Relaxed surfaces of Ti3SiC (Cmcm)

Miller indices refer to the conventional cell with roughly a = 3.2 Å, b = 10.5 Å, c = 8.3 Å. A slab's termination, or an adsorbate's site, needn't be the most stable one. Unless it was free, the lattice is the bulk crystal's, which may come from another functional.

A (130) slab (8 C, 8 Si and 24 Ti atoms), relaxed in RPBE:
40
Lattice="7.1037 0 0 0 8.3049 0 0 0 22.9381" pbc="T T F"
Si 2.038 6.229 7.312
Ti 7.061 4.549 7.748
Ti 7.061 7.909 7.748
Ti 4.633 6.229 7.772
C 5.033 0.032 7.886
C 5.033 4.121 7.886
Ti 2.962 0.34 8.225
Si 0.96 2.076 8.2
Ti 2.962 3.813 8.225
Ti 5.451 2.076 8.427
Si 6.934 6.229 9.687
Ti 2.519 6.229 9.979
Ti 4.96 4.502 10.073
Ti 4.96 7.955 10.073
C 2.857 0.012 10.309
C 2.857 4.141 10.309
Ti 0.785 0.409 10.498
Ti 0.785 3.743 10.498
Ti 3.29 2.076 10.641
Si 5.907 2.076 10.93
Si 4.742 6.229 12.009
Ti 0.255 6.229 12.297
Ti 2.76 4.562 12.44
Ti 2.76 7.896 12.44
C 0.688 4.164 12.629
C 0.688 8.293 12.629
Ti 5.689 0.35 12.866
Ti 5.689 3.803 12.866
Ti 1.026 2.076 12.959
Si 3.715 2.076 13.251
Ti 5.198 6.229 14.511
Ti 0.583 4.492 14.713
Si 2.585 6.229 14.738
Ti 0.583 7.965 14.713
C 5.615 4.184 15.052
C 5.615 8.273 15.052
Ti 3.588 0.396 15.191
Ti 6.016 2.076 15.167
Ti 3.588 3.756 15.191
Si 1.507 2.076 15.627

A (130) slab with H added as an adsorbate (8 C, 1 H, 8 Si and 24 Ti atoms), relaxed in RPBE with the first 20 atoms held:
41
Lattice="7.1037 0 0 0 8.3049 0 0 0 22.9381" pbc="T T F"
Si 2.038 6.229 6.062
Ti 7.061 4.549 6.498
Ti 4.633 6.229 6.522
Ti 7.061 7.909 6.498
C 5.033 0.032 6.636
C 5.033 4.121 6.636
Si 0.96 2.076 6.95
Ti 2.962 0.34 6.975
Ti 2.962 3.813 6.975
Ti 5.451 2.076 7.177
Si 6.934 6.229 8.437
Ti 2.519 6.229 8.729
Ti 4.96 4.502 8.823
Ti 4.96 7.955 8.823
C 2.857 0.012 9.059
C 2.857 4.141 9.059
Ti 0.785 0.409 9.248
Ti 0.785 3.743 9.248
Ti 3.29 2.076 9.391
Si 5.907 2.076 9.68
Si 4.748 6.229 10.768
Ti 0.263 6.229 11.038
Ti 2.764 4.565 11.19
Ti 2.764 7.893 11.19
C 0.693 4.165 11.384
C 0.693 8.293 11.384
Ti 5.691 0.346 11.622
Ti 5.691 3.806 11.622
Ti 1.03 2.076 11.699
Si 3.704 2.076 11.956
Ti 5.188 6.229 13.279
Ti 0.6 4.497 13.463
Si 2.603 6.229 13.546
Ti 0.6 7.96 13.463
C 5.643 4.187 13.78
C 5.643 8.27 13.78
Ti 3.619 0.47 13.97
Ti 6.024 2.076 13.97
Ti 3.619 3.683 13.97
Si 1.47 2.076 14.351
H 4.331 2.076 14.897

A (130) slab with OH added as an adsorbate (8 C, 1 H, 1 O, 8 Si and 24 Ti atoms), relaxed in RPBE with the first 20 atoms held:
42
Lattice="7.1037 0 0 0 8.3049 0 0 0 22.9381" pbc="T T F"
Si 2.038 6.229 6.062
Ti 7.061 4.549 6.498
Ti 4.633 6.229 6.522
Ti 7.061 7.909 6.498
C 5.033 0.032 6.636
C 5.033 4.121 6.636
Si 0.96 2.076 6.95
Ti 2.962 0.34 6.975
Ti 2.962 3.813 6.975
Ti 5.451 2.076 7.177
Si 6.934 6.229 8.437
Ti 2.519 6.229 8.729
Ti 4.96 4.502 8.823
Ti 4.96 7.955 8.823
C 2.857 0.012 9.059
C 2.857 4.141 9.059
Ti 0.785 0.409 9.248
Ti 0.785 3.743 9.248
Ti 3.29 2.076 9.391
Si 5.907 2.076 9.68
Si 4.744 6.229 10.759
Ti 0.266 6.229 11.031
Ti 2.763 4.565 11.187
Ti 2.763 7.892 11.187
C 0.688 4.162 11.386
C 0.688 8.296 11.386
Ti 5.685 0.343 11.609
Ti 5.685 3.81 11.609
Ti 1.032 2.076 11.694
Si 3.708 2.076 11.984
Ti 5.171 6.229 13.261
Ti 0.591 4.49 13.462
Ti 0.591 7.967 13.462
Si 2.593 6.229 13.554
C 5.635 4.21 13.737
C 5.635 8.247 13.737
Ti 3.611 0.467 13.999
Ti 5.944 2.076 14.002
Ti 3.611 3.686 14
Si 1.345 2.076 14.34
O 4.309 2.076 15.298
H 4.284 2.076 16.267

A (130) slab (10 C, 10 Si and 30 Ti atoms), relaxed in r2SCAN:
50
Lattice="7.0374 0 0 0 8.2265 0 0 0 25.1942" pbc="T T F"
Si 2.041 6.17 7.276
Ti 7.014 4.507 7.757
Ti 4.604 6.17 7.767
Ti 7.014 7.833 7.757
C 5.011 0.029 7.892
C 5.011 4.085 7.892
Ti 2.96 0.343 8.186
Si 0.968 2.057 8.202
Ti 2.96 3.77 8.186
Ti 5.417 2.057 8.458
Si 6.886 6.17 9.692
Ti 2.487 6.17 9.899
Ti 4.924 4.484 10.065
Ti 4.924 7.856 10.065
C 2.837 0.008 10.245
C 2.837 4.105 10.245
Ti 0.772 0.41 10.454
Ti 0.772 3.704 10.454
Ti 3.268 2.057 10.551
Si 5.85 2.057 10.941
Si 4.739 6.17 12.053
Ti 2.758 4.467 12.314
Ti 0.325 6.17 12.27
Ti 2.758 7.873 12.314
C 0.693 0 12.597
C 0.693 4.113 12.597
Ti 5.666 0.354 12.881
Ti 1.061 2.057 12.924
Ti 5.666 3.759 12.881
Si 3.685 2.057 13.141
Si 2.574 6.17 14.254
Ti 5.156 6.17 14.643
Ti 0.615 4.523 14.74
Ti 0.615 7.817 14.74
C 5.587 4.121 14.949
C 5.587 8.218 14.949
Ti 3.5 0.371 15.129
Ti 3.5 3.742 15.129
Ti 5.937 2.057 15.295
Si 1.538 2.057 15.502
Ti 3.007 6.17 16.736
Ti 5.464 4.456 17.008
Si 0.419 6.17 16.993
Ti 5.464 7.884 17.008
C 3.413 4.142 17.302
C 3.413 8.198 17.302
Ti 1.409 0.393 17.437
Ti 3.82 2.057 17.427
Ti 1.409 3.72 17.437
Si 6.383 2.057 17.918

A (011) slab (8 C, 8 Si and 24 Ti atoms), relaxed in r2SCAN:
40
Lattice="3.1498 0 0 0 13.2847 0 0 0 26.9884" pbc="T T F"
Ti 0 12.414 7.487
Ti 1.575 9.941 7.574
Ti 0 2.758 8.214
C 1.575 4.08 8.511
C 0 10.723 8.636
Si 1.575 0.749 8.694
Si 1.575 7.513 8.671
Ti 0 5.392 9.097
Ti 1.575 11.598 9.803
Ti 0 9.117 10.023
Ti 1.575 3.227 10.555
Ti 0 0.709 10.751
Ti 1.575 6.895 11.312
Si 0 4.861 11.837
C 1.575 1.571 11.881
C 0 8.179 11.9
Si 0 11.502 11.887
Ti 1.575 9.484 12.456
Ti 0 2.398 13.024
Ti 1.575 13.162 13.167
Ti 0 7.314 13.822
Ti 1.575 4.794 13.964
Ti 0 10.992 14.533
C 0 5.62 15.108
Si 1.575 8.974 15.102
C 1.575 12.297 15.089
Si 1.575 2.33 15.151
Ti 0 0.297 15.676
Ti 1.575 6.483 16.237
Ti 0 3.964 16.433
Ti 1.575 11.359 16.965
Ti 0 8.878 17.186
Ti 1.575 1.799 17.891
Si 0 6.442 18.294
Si 0 12.963 18.318
C 1.575 9.753 18.352
C 0 3.111 18.477
Ti 1.575 4.433 18.775
Ti 0 10.535 19.415
Ti 1.575 8.063 19.501

A (001) slab (4 C, 4 Si and 12 Ti atoms), relaxed in r2SCAN with the first 7 atoms held:
20
Lattice="3.1498 0 0 1.5749 5.2155 0 0 0 29.4723" pbc="T T F"
C 0 0 11.839
Ti 1.575 1.361 12.215
Si 3.15 2.616 13.896
Ti 1.575 4.707 13.896
Ti 1.575 1.361 15.577
C 0 0 15.952
Ti 3.15 3.854 16.328
Ti 1.575 1.36 7.431
C 3.15 0.029 7.603
Ti 3.15 3.911 8.16
Ti 3.15 0.51 9.785
Si 1.575 2.608 9.785
Ti 3.15 3.85 11.477
Ti 3.15 0.516 18.008
Si 1.575 2.595 18.006
Ti 3.15 3.86 19.671
C 1.575 5.207 20.049
Ti 1.575 1.374 20.467
Ti 1.575 4.701 22.012
Si 3.15 2.631 22.159

A (132) slab (12 C, 12 Si and 36 Ti atoms), relaxed in r2SCAN:
60
Lattice="7.0374 0 0 -2.808 9.459 0 0 0 26.2868" pbc="T T F"
Si 3.16 1.66 7.492
Ti 0.621 1.645 7.612
Ti 4.012 8.1 7.79
C 0.108 3.586 8.001
Ti 2.137 3.991 8.123
Ti 5.066 3.204 8.176
C 2.102 8.272 8.169
Si 4.188 5.656 8.506
Ti 0.083 8.633 8.513
Ti -0.299 5.463 8.88
Ti 5.267 0.53 9.281
Si 0.844 0.298 9.651
Ti 2.123 6.936 9.677
C 0.04 7.169 10.043
Ti 2.84 1.98 10.09
C 4.932 2.449 10.109
Ti -0.025 2.851 10.114
Ti -2.043 7.327 10.469
Si 1.941 4.515 10.606
Ti 4.57 4.406 10.809
Ti 0.389 8.79 11.383
Si 3.003 8.67 11.596
Ti -0.045 5.799 11.74
C 2.806 1.277 12.114
Ti 4.87 1.733 12.079
C 4.935 6.006 12.133
Ti 0.732 0.836 12.191
Ti 2.869 6.211 12.525
Si -0.186 3.339 12.675
Ti 2.424 3.234 12.833
Ti -1.731 7.619 13.454
Si 0.879 7.514 13.611
Ti 4.861 4.641 13.762
Ti 2.769 0.558 14.096
C 0.695 0.117 14.173
C 2.796 4.846 14.153
Ti 2.86 9.119 14.207
Ti 0.738 5.053 14.546
Si 4.728 2.183 14.691
Ti 0.304 2.063 14.904
Ti 3.161 6.446 15.478
Si -1.248 6.337 15.68
Ti 2.736 3.526 15.818
C 0.653 3.683 16.244
Ti 0.718 8.001 16.173
C 2.799 8.404 16.177
Ti -2.147 8.873 16.197
Si 2.657 1.096 16.636
Ti 5.608 3.917 16.61
Ti 5.271 0.864 17.006
Ti 0.992 5.39 17.407
Ti 0.61 2.219 17.774
Si 3.542 5.197 17.781
C 5.628 2.581 18.118
Ti 2.664 7.649 18.11
Ti -1.443 6.861 18.164
C 0.586 7.267 18.285
Ti 3.718 2.752 18.497
Ti 0.072 9.208 18.675
Si -2.467 9.192 18.794

A (152) slab (14 C, 14 Si and 42 Ti atoms), relaxed in r2SCAN:
70
Lattice="9.4451 0 0 -4.193 8.9318 0 0 0 25.132" pbc="T T F"
Ti 7.403 3.603 7.491
Si 6.539 6.154 7.497
Ti 0.379 1.786 7.602
C 0 3.785 7.687
Ti 0.635 8.832 7.786
Ti 4.535 7.888 7.887
C 2.557 8.289 7.871
Si 2.838 1.571 7.991
Ti 2.026 4.032 8.24
Ti -0.411 5.761 8.31
Si 4.229 5.466 8.851
Ti 7.167 1.033 9.021
Ti 4.79 2.826 9.025
Ti -2.053 8.073 9.209
C 0.03 7.577 9.271
C 6.824 3.086 9.366
Ti 2.127 7.049 9.421
Si 0.15 0.657 9.806
Ti -0.537 3.309 9.81
Ti 6.653 5.134 9.914
Ti 2.133 2.2 10.532
Ti 4.515 0.357 10.576
Si 1.451 4.824 10.567
Ti 4.761 7.312 10.843
C 4.21 2.422 10.961
C -2.608 6.929 10.963
Ti -0.551 6.474 11.065
Ti 3.941 4.505 11.344
Ti 6.284 2.643 11.386
Si 2.772 8.93 11.385
Ti -2.324 8.647 12.142
Ti -0.504 1.514 12.197
Si -1.198 4.169 12.169
Ti 2.123 6.645 12.439
C 1.567 1.756 12.566
C 4.193 6.222 12.566
Ti 6.263 5.799 12.693
Ti 3.638 1.999 12.935
Ti 1.265 3.797 12.99
Si 0.139 8.276 12.963
Ti 6.295 0.87 13.746
Si 5.614 3.515 13.747
Ti 4.445 7.939 13.789
Ti -0.508 5.97 14.067
C 8.369 1.091 14.172
C 1.549 5.515 14.169
Ti 3.625 5.133 14.289
Ti 1.001 1.313 14.6
Ti -1.381 3.156 14.556
Si -2.51 7.62 14.565
Ti 1.733 7.31 15.218
Ti 3.671 0.203 15.322
Si 2.984 2.856 15.326
Ti 6.259 5.396 15.711
C 5.755 0.426 15.766
Ti 0.994 4.372 15.923
C -1.089 4.868 15.861
Ti 7.789 0.687 16.107
Ti 5.412 2.479 16.111
Si 4.157 6.978 16.281
Ti -0.648 6.684 16.822
Ti -3.085 8.413 16.893
Si 0.296 1.941 17.141
Ti 3.851 4.556 17.245
Ti -1.694 3.612 17.346
C 5.829 4.156 17.261
C -1.059 8.66 17.445
Ti 2.755 1.727 17.53
Si 1.847 6.29 17.635
Ti 0.983 8.841 17.641

A (134) slab (14 C, 14 Si and 42 Ti atoms), relaxed in r2SCAN:
70
Lattice="7.0374 0 0 1.4214 12.4445 0 0 0 26.5934" pbc="T T F"
Si 3.249 0.917 7.491
Ti 0.672 1.028 7.647
Ti 4.12 10.778 7.798
Ti 5.075 2.303 8.638
C 7.144 2.726 8.59
C 3.956 8.971 8.643
Ti 2.161 3.023 8.839
Ti 6.665 11.874 8.955
Ti 2.05 9.057 9.23
Si 2.218 11.601 9.21
Si 4.212 4.536 9.718
Ti 4.073 7.206 9.729
Ti 6.76 4.211 10.04
Ti 2.817 0.556 10.101
C 2.059 7.192 10.107
C 4.919 0.968 10.247
Ti 7.003 1.37 10.397
Ti 4.542 10.059 10.414
Si 7.141 9.929 10.635
Ti 7.116 7.274 10.776
Ti 2.157 5.4 11.206
Si 1.929 2.794 11.361
Ti 4.556 2.614 11.518
C 7.103 5.429 11.712
Ti 2.116 11.25 11.707
C 4.2 11.674 11.778
Ti 6.255 12.114 11.908
Ti 2.468 8.321 11.959
Ti 5.02 5.499 12.139
Si 5.061 8.137 12.073
Ti 6.987 3.606 12.872
Si 6.802 0.994 12.985
Ti 2.363 0.858 13.074
Ti 7.077 9.472 13.195
C 4.923 3.687 13.297
C 2.115 9.909 13.297
Ti 4.19 10.345 13.399
Ti 7.483 6.515 13.519
Si 3.043 6.379 13.608
Ti 2.858 3.767 13.722
Ti 4.825 1.875 14.454
Si 6.206 11.681 14.52
Ti 1.761 11.497 14.635
Ti 5.012 7.704 14.686
C 7.067 8.144 14.816
C 2.743 1.944 14.882
Ti 2.114 8.568 14.886
Ti 5.29 4.76 15.075
Si 0.879 4.579 15.233
Ti 0.651 1.973 15.387
Ti 2.73 0.1 15.817
Si 4.126 9.889 15.958
Ti 2.843 6.003 16.197
Ti 6.725 9.758 16.179
C 4.926 6.405 16.347
C 0.749 0.181 16.487
Ti 7.029 6.817 16.492
Ti 3.086 3.162 16.554
Ti 5.772 0.167 16.864
Si 5.633 2.837 16.875
Si 2.011 8.217 17.383
Ti 2.18 10.761 17.364
Ti 4.602 7.944 17.638
Ti 0.647 4.351 17.755
C 2.701 4.648 18.004
Ti 4.77 5.07 17.955
C 7.311 10.847 17.951
Ti 7.147 9.039 18.795
Ti 2.136 6.346 18.946
Si 6.597 6.456 19.102

A (133) slab (12 C, 12 Si and 36 Ti atoms), relaxed in r2SCAN with the first 25 atoms held:
60
Lattice="7.0374 0 0 -0.6933 10.8037 0 0 0 25.7334" pbc="T T F"
Ti 2.492 9.122 10.905
Si 1.938 3.56 11.093
C 0 6.264 11.089
Si 5.099 8.968 11.085
Ti 4.545 3.406 11.273
Ti 4.971 6.386 11.526
Ti 0.048 10.459 11.927
C 2.808 0.106 11.978
Ti 4.874 0.556 12.029
Ti -0.048 4.629 12.43
Ti 0.377 7.609 12.683
Si 6.861 2.047 12.871
C 4.923 4.751 12.867
Si 2.984 7.455 12.863
Ti 2.431 1.893 13.051
Ti 2.856 4.873 13.303
Ti 4.971 8.946 13.705
C 0 9.396 13.755
Ti 2.066 9.846 13.806
Ti 4.874 3.116 14.208
Ti 5.3 6.095 14.46
Si 4.746 0.533 14.648
C 2.808 3.238 14.644
Si 0.87 5.942 14.64
Ti 0.316 0.38 14.828
Si 3.144 1.366 7.485
Ti 0.624 1.348 7.61
C 4.023 9.164 7.775
Ti 2.151 9.54 8.025
C 0.086 3.149 8.345
Ti 5.054 2.716 8.466
Ti 2.125 3.526 8.554
Ti 4.044 7.615 8.905
Ti 4.614 10.624 9.015
Si 4.173 5.045 9.283
C 2.037 7.78 9.252
Si 0.181 10.476 9.406
Ti 6.716 4.822 9.576
Ti 0.061 7.925 9.84
Ti 2.87 1.174 10.118
C 4.946 1.595 10.207
Ti -0.029 2.032 10.284
Ti 2.101 6.132 10.606
Ti 0.697 3.361 15.141
Ti 2.831 7.484 15.449
C 4.911 7.9 15.527
Ti -0.032 8.326 15.607
Ti 2.757 1.583 15.894
Ti 3.101 4.687 16.159
Si 1.989 9.847 16.321
C 0.763 1.746 16.519
Si 5.655 4.43 16.477
Ti 4.599 9.672 16.596
Ti 5.812 1.849 16.765
Ti 0.662 6.02 17.179
Ti 4.777 6.777 17.271
C 2.706 6.365 17.396
Ti 0.006 10.739 17.578
Ti 2.133 8.176 18.115
Si -0.415 8.227 18.255

A (010) slab (12 C, 12 Si and 36 Ti atoms), relaxed in r2SCAN:
60
Lattice="6.2996 0 0 0 8.2265 0 0 0 30.3622" pbc="T T F"
Si 0.018 6.17 7.509
Si 1.56 2.057 7.617
Ti 1.542 4.465 8.599
Ti 4.756 4.542 8.641
Ti 4.756 7.798 8.641
Ti 1.542 7.875 8.599
Ti 0.037 2.057 9.625
Ti 3.11 2.057 9.608
C 6.299 0.003 9.948
C 3.149 4.142 9.909
C 6.299 4.11 9.948
C 3.149 8.198 9.909
Ti 3.16 6.17 10.515
Ti 6.289 6.17 10.488
Ti 4.719 0.355 11.345
Ti 4.719 3.758 11.345
Ti 1.577 0.334 11.358
Ti 1.577 3.78 11.358
Si 0.001 2.057 12.565
Si 3.148 2.057 12.56
Si 1.569 6.17 12.59
Si 4.73 6.17 12.591
Ti 0.001 4.483 13.818
Ti 3.149 4.485 13.817
Ti 0.001 7.857 13.818
Ti 3.149 7.855 13.817
Ti 1.576 2.057 14.662
Ti 4.724 2.057 14.66
C 1.575 0 15.181
C 4.725 0 15.181
C 1.575 4.113 15.181
C 4.725 4.113 15.181
Ti 1.573 6.17 15.701
Ti 4.726 6.17 15.702
Ti 0.001 0.372 16.545
Ti 3.149 0.369 16.544
Ti 0.001 3.741 16.545
Ti 3.149 3.744 16.544
Si 1.58 2.057 17.772
Si 4.719 2.057 17.771
Si 0.002 6.17 17.802
Si 3.149 6.17 17.797
Ti 1.573 4.447 19.004
Ti 4.73 4.468 19.017
Ti 1.573 7.893 19.004
Ti 4.73 7.871 19.017
Ti 6.289 2.057 19.847
Ti 3.16 2.057 19.874
C 3.151 4.116 20.414
C 3.151 8.224 20.414
C 0 0.028 20.453
C 0 4.085 20.453
Ti 3.113 6.17 20.737
Ti 0.04 6.17 20.754
Ti 4.693 0.428 21.721
Ti 4.693 3.685 21.721
Ti 1.608 0.351 21.763
Ti 1.608 3.762 21.763
Si 1.59 6.17 22.745
Si 3.132 2.057 22.854

A (012) slab (12 C, 12 Si and 36 Ti atoms), relaxed in r2SCAN:
60
Lattice="3.1498 0 0 0 22.4255 0 0 0 26.1738" pbc="T T F"
Si 0 0.368 7.486
Ti 1.575 6.978 7.639
C 0 8.146 8.135
Ti 1.575 18.065 8.245
C 0 19.414 8.168
Ti 1.575 2.206 8.316
Ti 1.575 20.858 8.383
Ti 1.575 14.303 8.568
Ti 1.575 9.217 9.131
Si 1.575 4.934 9.183
Si 0 16.223 9.243
Ti 0 11.904 9.347
Ti 0 0.456 10.146
Ti 0 6.955 10.075
C 1.575 13.026 10.139
C 1.575 1.846 10.314
Ti 0 19.156 10.366
Ti 0 3.254 10.494
Ti 0 14.187 11.016
Si 0 9.845 11.127
Ti 1.575 16.769 11.237
Si 1.575 21.066 11.169
Ti 1.575 11.819 11.902
Ti 1.575 5.291 11.999
C 0 17.92 12.081
C 0 6.687 12.159
Ti 1.575 8.099 12.316
Ti 1.575 1.576 12.399
Si 1.575 14.694 13.023
Ti 1.575 19.035 12.956
Si 0 3.53 13.151
Ti 0 21.614 13.218
Ti 0 16.648 13.775
Ti 0 10.125 13.858
C 1.575 11.537 14.015
C 1.575 0.304 14.092
Ti 0 12.933 14.174
Ti 0 6.405 14.272
Ti 0 1.455 14.937
Si 1.575 8.379 15.047
Si 0 19.583 15.005
Ti 1.575 4.037 15.157
Ti 1.575 14.97 15.68
Ti 1.575 21.494 15.808
C 0 16.378 15.86
C 0 5.198 16.035
Ti 1.575 17.768 16.027
Ti 1.575 11.269 16.099
Ti 1.575 6.32 16.827
Si 1.575 2.001 16.931
Ti 0 9.007 17.043
Si 0 13.291 16.991
Ti 0 3.921 17.606
Ti 0 19.791 17.791
Ti 0 0.159 17.929
Ti 0 16.018 17.858
C 1.575 10.078 18.039
C 1.575 21.236 18.006
Ti 0 11.246 18.535
Si 1.575 17.856 18.688

A (112) slab (20 C, 20 Si and 60 Ti atoms), relaxed in r2SCAN:
100
Lattice="10.3615 0 0 -1.915 10.7266 0 0 0 26.8593" pbc="T T F"
C 3.215 0.782 7.61
C 8.382 0.514 7.652
Si -0.191 3.63 7.911
Si -1.129 8.557 7.904
Ti 2.007 2.201 8.068
Ti 1.121 7.459 8.135
Ti 4.92 1.274 8.389
Ti 7.954 2.228 8.483
Ti 3.957 6.629 8.539
Ti 10.093 0.161 8.568
Ti 6.887 7.645 8.586
Ti 9.121 5.808 8.718
Ti 6.293 4.878 8.766
Ti 5.344 10.175 8.803
Si 4.008 3.712 8.994
Si 3.066 8.998 9.022
Ti 0.692 10.287 9.031
Ti 1.646 4.964 9.197
C 1.342 1.139 9.71
C 6.589 1.162 9.738
C 0.408 6.537 9.808
C 5.6 6.51 9.78
Ti 0.106 2.72 10.408
Si 8.205 4.022 10.388
Si 7.227 9.368 10.437
Ti -0.859 8.097 10.494
Ti 3.007 1.984 10.835
Ti 5.886 2.831 10.83
Ti 2.071 7.348 10.857
Ti 4.923 8.172 10.906
Ti 5.266 0.065 11.051
Ti 8.17 0.968 11.15
Ti 4.302 5.412 11.094
Ti 7.222 6.323 11.135
Ti 0.703 0.188 11.505
Si 2.02 4.262 11.645
Ti -0.256 5.567 11.562
Si 1.076 9.643 11.614
C 4.618 1.745 12.175
C 9.814 1.76 12.186
C 3.655 7.102 12.227
C 8.843 7.124 12.237
Si 6.249 4.572 12.809
Si 5.288 9.931 12.823
Ti 8.547 3.315 12.882
Ti 7.595 8.682 12.925
Ti 1.07 2.53 13.303
Ti 3.956 3.409 13.309
Ti 0.117 7.909 13.346
Ti 2.995 8.783 13.338
Ti 3.366 0.662 13.521
Ti 6.244 1.536 13.513
Ti 2.404 6.035 13.55
Ti 5.29 6.915 13.557
Ti 9.127 0.762 13.934
Ti 8.175 6.129 13.978
Si -0.843 10.24 14.037
Si 0.112 4.873 14.05
C 2.705 2.342 14.632
C 7.879 2.321 14.623
C 1.742 7.699 14.684
C 6.908 7.685 14.674
Si 4.34 5.183 15.214
Si 3.37 10.528 15.245
Ti 6.616 3.877 15.297
Ti 5.657 9.257 15.354
Ti 9.5 3.121 15.725
Ti 8.552 8.476 15.71
Ti 2.058 4.033 15.765
Ti 1.095 9.379 15.808
Ti 1.437 1.273 15.954
Ti 4.29 2.097 16.003
Ti 0.474 6.613 16.03
Ti 3.354 7.461 16.025
Si 9.494 0.077 16.423
Ti 7.219 1.347 16.365
Si 8.517 5.423 16.472
Ti 6.254 6.725 16.451
C 0.761 2.934 17.079
C 5.953 2.907 17.051
C -0.228 8.282 17.121
C 5.018 8.306 17.149
Ti 4.715 4.48 17.663
Si 3.294 0.447 17.837
Ti 3.753 9.884 17.829
Si 2.353 5.733 17.865
Ti 7.601 3.637 18.141
Ti 0.068 4.566 18.093
Ti -0.899 9.996 18.056
Ti 9.835 1.799 18.273
Ti 2.403 2.815 18.32
Ti 6.629 9.283 18.291
Ti 8.768 7.217 18.376
Ti 1.441 8.171 18.47
Ti 5.239 1.985 18.724
Ti 4.354 7.243 18.791
Si 6.552 5.815 18.949
Si 7.489 0.887 18.956
C 3.145 8.662 19.25
C 8.339 8.93 19.207

A (023) slab (10 C, 10 Si and 30 Ti atoms), relaxed in r2SCAN with the first 20 atoms held:
50
Lattice="3.1498 0 0 1.5749 17.6774 0 0 0 27.1916" pbc="T T F"
Si 1.575 4.06 11.354
Ti 1.575 13.343 11.587
Ti 1.575 8.349 11.71
Ti 1.575 17.085 11.656
C 1.575 0.788 11.957
Ti 3.15 10.905 12.204
Ti 3.15 2.168 12.258
Ti 3.15 5.911 12.327
Si 3.15 15.193 12.56
C 1.575 11.935 13.171
Si 3.15 8.676 13.781
Ti 1.575 0.281 14.014
Ti 1.575 4.024 14.083
Ti 3.15 12.965 14.137
C 3.15 5.404 14.384
Ti 1.575 15.521 14.631
Ti 1.575 6.784 14.685
Ti 1.575 10.527 14.754
Si 3.15 2.132 14.987
C 3.15 16.551 15.598
Ti 3.15 1.621 7.531
C 1.575 2.726 8.153
Si 1.575 17.165 8.95
Ti 3.15 3.678 9.276
Ti 3.15 8.737 9.277
Ti 3.15 12.439 9.364
C 1.575 13.788 9.419
Ti 1.575 6.291 9.783
Ti 3.15 15.178 9.775
Ti 1.575 1.347 9.95
Si 1.575 10.542 10.181
C 3.15 7.305 10.711
Si 1.575 13.303 16.228
Ti 3.15 4.911 16.423
Ti 3.15 8.619 16.476
Ti 1.575 17.595 16.558
C 1.575 10.015 16.785
Ti 1.575 2.469 17.052
Ti 3.15 11.391 17.082
Ti 3.15 15.14 17.193
Si 1.575 6.769 17.556
C 3.15 3.536 18.044
Si 1.575 0.253 18.594
Ti 1.575 9.476 18.734
Ti 1.575 4.484 18.966
Ti 1.575 13.244 19.014
C 3.15 14.659 19.357
Ti 1.575 16.012 19.412
Ti 3.15 2.08 19.481
Si 3.15 11.23 19.735
